Relaxed point defects in Hf4ZrN5 (I4/m)

Each is one defect in a periodic cell, named by the atoms that it adds and removes. Nearby atoms may have rearranged, and its site needn't be the most stable one. Unless it was free, the lattice is the bulk crystal's, which may come from another functional.

Os in place of one Hf atom (Hf31N40OsZr8), relaxed in r2SCAN:
80
Lattice="-7.1798 7.1798 0 7.1798 0 9.0657 14.3596 14.3596 18.1314" pbc="T T T"
Hf -5.02 7.941 2.238
N -1.384 4.31 2.262
N 0.734 4.981 4.52
N -2.194 6.458 4.532
Hf -2.869 8.623 4.528
Hf 1.437 2.86 4.6
N 4.329 1.402 6.806
Zr 3.612 3.6 6.791
Hf 0.72 5.054 6.798
N 2.853 5.804 6.804
N 0.006 7.2 6.804
Hf 2.16 7.941 6.828
Hf -0.712 9.331 6.814
N -1.384 11.49 6.803
N 6.44 2.192 9.066
Hf 5.747 4.325 9.066
Hf 2.88 5.672 9.066
N 4.983 6.462 9.066
Zr 0.005 7.191 9.066
N 2.199 7.869 9.066
Hf 4.317 8.63 9.066
Os 1.428 9.977 9.066
N 3.566 10.753 9.066
N 0.748 12.121 9.066
N 8.579 2.871 11.33
Hf 7.902 5.017 11.323
Hf 5.027 6.444 11.315
N 7.184 7.172 11.329
N 4.306 8.583 11.328
Hf 6.426 9.323 11.336
Zr 3.581 10.787 11.325
N 5.777 11.488 11.327
N 2.853 12.959 11.331
Hf 2.156 15.067 11.334
Hf 8.617 10.04 13.531
Hf 10.039 5.732 13.595
Zr 7.185 7.19 13.597
N 9.368 7.913 13.62
N 6.458 9.38 13.616
N 3.581 10.765 13.582
N 10.761 10.765 13.615
Hf 5.75 11.502 13.601
N 7.914 12.16 13.611
N 4.986 13.637 13.599
Hf 4.31 15.803 13.603
Hf 12.207 6.444 15.882
N 11.485 8.583 15.869
N 8.579 10.051 15.867
Zr 10.76 10.787 15.872
Hf 7.902 12.197 15.874
N 10.033 12.959 15.866
N 7.184 14.352 15.868
Hf 9.336 15.067 15.863
Hf 6.426 16.503 15.861
N 5.777 18.668 15.87
Zr 14.356 7.224 18.131
N 13.622 9.384 18.131
Hf 12.967 11.504 18.131
Hf 10.043 12.906 18.131
N 12.178 13.644 18.131
N 9.365 15.071 18.131
Hf 11.439 15.796 18.131
Hf 8.611 17.214 18.131
N 10.783 17.934 18.131
N 7.913 19.368 18.131
N 15.757 10.04 20.39
Hf 15.079 12.234 20.399
Hf 12.207 13.625 20.385
N 14.366 14.38 20.394
N 11.509 15.761 20.391
Hf 13.647 16.51 20.383
Zr 10.791 17.96 20.406
N 10.032 20.163 20.393
N 16.548 15.093 22.643
N 13.638 16.56 22.647
Hf 17.219 12.912 22.667
Zr 14.365 14.369 22.666
Hf 12.93 18.682 22.662
Hf 19.387 13.625 24.944
N 15.757 17.22 24.938

Os in place of one Zr atom (Hf32N40OsZr7), relaxed in r2SCAN:
80
Lattice="-7.1798 7.1798 0 7.1798 0 9.0657 14.3596 14.3596 18.1314" pbc="T T T"
N -1.377 4.307 2.263
Hf -5.033 7.926 2.256
Hf 1.435 2.849 4.534
Hf -2.844 8.614 4.534
N 0.724 4.992 4.552
N -2.187 6.46 4.551
N 4.336 1.386 6.806
Zr 3.594 3.592 6.821
Hf 0.748 5.036 6.81
N 2.849 5.796 6.805
N 0.003 7.181 6.828
Hf 2.147 7.926 6.811
Hf -0.743 9.327 6.81
N -1.377 11.488 6.805
N 6.479 2.156 9.067
N 3.592 3.591 9.067
Hf 5.732 4.367 9.067
Hf 2.862 5.735 9.067
N 4.975 6.467 9.067
Os 0.004 7.184 9.068
N 2.158 7.886 9.067
Hf 4.37 8.633 9.067
Hf 1.449 10.04 9.067
N 0.718 12.153 9.067
N 8.568 2.847 11.328
Hf 7.932 5.009 11.341
Hf 5.01 6.433 11.341
N 7.183 7.182 11.322
N 4.308 8.562 11.329
Hf 6.435 9.355 11.342
Zr 3.593 10.771 11.313
N 5.798 11.514 11.328
N 2.877 12.98 11.328
Hf 2.176 15.11 11.341
Zr 7.183 7.182 13.546
Hf 10.031 5.75 13.599
N 9.373 7.903 13.618
N 6.462 9.371 13.618
Hf 8.615 10.028 13.6
N 3.593 10.771 13.6
Hf 5.751 11.514 13.6
N 7.904 12.171 13.581
N 4.993 13.64 13.582
Hf 4.336 15.794 13.599
Zr 7.182 14.362 13.655
Hf 12.19 6.433 15.859
N 11.488 8.562 15.871
N 8.568 10.028 15.871
Zr 10.773 10.772 15.886
Hf 7.932 12.189 15.859
N 10.056 12.981 15.871
N 7.183 14.362 15.877
Hf 9.356 15.111 15.859
Hf 6.434 16.534 15.858
N 5.798 18.694 15.871
N 13.649 9.39 18.133
N 10.772 10.771 18.132
Hf 12.916 11.503 18.132
Hf 9.998 12.91 18.132
N 12.21 13.657 18.132
Zr 7.183 14.362 18.132
N 9.392 15.076 18.133
Hf 11.505 15.808 18.132
Hf 8.634 17.175 18.132
N 7.887 19.389 18.132
N 15.744 10.056 20.394
Hf 15.107 12.216 20.388
Hf 12.216 13.615 20.389
N 14.363 14.361 20.374
N 11.516 15.746 20.393
Hf 13.617 16.506 20.388
Zr 10.774 17.952 20.379
N 10.029 20.156 20.394
N 16.553 15.083 22.646
N 13.641 16.552 22.647
Hf 17.211 12.93 22.666
N 10.773 17.951 22.665
Hf 12.93 18.694 22.665
Hf 19.396 13.615 24.941
N 15.744 17.235 24.937

Os in place of one N atom (Hf32N39OsZr8), relaxed in r2SCAN:
80
Lattice="-7.1798 7.1798 0 7.1798 0 9.0657 14.3596 14.3596 18.1314" pbc="T T T"
N -1.435 4.387 2.266
Hf -4.867 7.966 2.266
Hf 1.413 2.833 4.522
N 3.59 3.59 4.538
N 0.718 4.978 4.533
N -2.202 6.462 4.533
Hf -2.843 8.63 4.546
N 0 7.18 6.722
N 4.32 1.401 6.8
Zr 3.59 3.59 6.799
Hf 0.734 5.017 6.787
N 2.859 5.779 6.8
Hf 2.163 7.914 6.787
Hf -0.734 9.343 6.787
N -1.401 11.5 6.798
Zr 0 7.18 8.911
N 6.43 2.239 9.025
N 2.239 7.93 9.025
N 3.59 3.59 9.061
Hf 5.73 4.337 9.053
Hf 2.833 5.767 9.076
N 4.978 6.462 9.065
Zr 7.18 7.18 9.085
Hf 4.337 8.63 9.053
Hf 1.413 10.013 9.076
N 0.718 12.157 9.065
N 8.598 2.932 11.332
Hf 7.891 5.046 11.332
Hf 5.046 6.469 11.332
N 7.18 7.18 11.332
N 4.387 8.615 11.332
Hf 6.469 9.314 11.332
Zr 3.59 10.77 11.332
N 5.762 11.428 11.332
N 2.793 12.925 11.332
Hf 2.134 15.071 11.332
Hf 10.023 5.73 13.611
Zr 7.18 7.18 13.579
N 9.382 7.898 13.599
N 6.462 9.382 13.599
Hf 8.63 10.023 13.611
N 10.77 10.77 13.603
Hf 5.767 11.526 13.588
N 7.93 12.121 13.639
N 4.941 13.61 13.639
Hf 4.346 15.772 13.588
Zr 7.18 14.36 13.753
Hf 12.197 6.446 15.877
N 11.5 8.58 15.864
N 8.58 10.039 15.866
Zr 10.77 10.77 15.865
Hf 7.914 12.197 15.877
N 10.039 12.959 15.864
N 7.18 14.36 15.942
Hf 9.343 15.093 15.877
Hf 6.446 16.522 15.877
N 5.779 18.68 15.866
N 13.642 9.382 18.131
N 10.77 10.77 18.127
Hf 12.947 11.526 18.142
Hf 10.023 12.91 18.119
N 12.121 13.61 18.091
N 9.382 15.077 18.131
Hf 11.526 15.772 18.142
Hf 8.63 17.203 18.119
N 7.93 19.301 18.091
N 15.795 9.973 20.398
Hf 15.146 12.047 20.398
Hf 12.047 13.574 20.398
Os 14.36 14.36 20.398
N 11.428 15.778 20.398
Hf 13.574 16.672 20.398
Zr 10.77 17.949 20.398
N 10.111 20.121 20.398
Hf 17.193 12.947 22.654
N 16.598 15.11 22.705
N 13.61 16.598 22.705
Hf 12.91 18.696 22.677
Hf 19.377 13.626 24.918
N 15.76 17.219 24.93
